Relaxed crystal structures

Cs2PdI2Cl4 (I4/mmm), relaxed in r2SCAN:
{"group": "I4/mmm", "cell": {"a": 8.225, "c": 8.936}, "sites": [["Cs", "4d", 0, 0.5, 0.25], ["Pd", "2a", 0, 0, 0], ["Cl", "8h", 0.1992, 0.1992, 0], ["I", "4e", 0, 0, 0.3417]]}

Ag2PdCl6 (R-3), relaxed in LDA:
{"group": "R-3", "cell": {"a": 6.395, "c": 15.569}, "sites": [["Ag", "6c", 0, 0, 0.2899], ["Pd", "3a", 0, 0, 0], ["Cl", "18f", 0.0199, 0.3886, 0.7509]]}

NaAgPdCl6 (P312), relaxed in r2SCAN:
{"group": "P312", "cell": {"a": 6.334, "c": 5.816}, "sites": [["Pd", "1a", 0, 0, 0], ["Ag", "1d", "1/3", "2/3", 0.5], ["Na", "1f", "2/3", "1/3", 0.5], ["Cl", "6l", 0.3021, -0.0115, 0.2289]]}

LiAgPdCl6 (P312), relaxed in r2SCAN:
{"group": "P312", "cell": {"a": 6.198, "c": 5.718}, "sites": [["Pd", "1a", 0, 0, 0], ["Ag", "1d", "1/3", "2/3", 0.5], ["Li", "1f", "2/3", "1/3", 0.5], ["Cl", "6l", 0.3157, 0.0008, 0.2342]]}

Cs2PdAuCl5 (P4/mmm), relaxed in LDA:
{"group": "P4/mmm", "cell": {"a": 7.111, "c": 4.768}, "sites": [["Pd", "1a", 0, 0, 0], ["Au", "1c", 0.5, 0.5, 0], ["Cs", "2e", 0, 0.5, 0.5], ["Cl", "4j", 0.2283, 0.2283, 0], ["Cl", "1d", 0.5, 0.5, 0.5]]}

Rb2AgPdCl5 (P4/mmm), relaxed in LDA:
{"group": "P4/mmm", "cell": {"a": 6.995, "c": 4.738}, "sites": [["Rb", "2e", 0, 0.5, 0.5], ["Ag", "1a", 0, 0, 0], ["Pd", "1c", 0.5, 0.5, 0], ["Cl", "1b", 0, 0, 0.5], ["Cl", "4j", 0.2696, 0.2696, 0]]}

Rb2AgPdCl5 (P4/mmm), relaxed in r2SCAN:
{"group": "P4/mmm", "cell": {"a": 7.265, "c": 4.873}, "sites": [["Pd", "1a", 0, 0, 0], ["Ag", "1c", 0.5, 0.5, 0], ["Rb", "2e", 0, 0.5, 0.5], ["Cl", "4j", 0.2261, 0.2261, 0], ["Cl", "1d", 0.5, 0.5, 0.5]]}
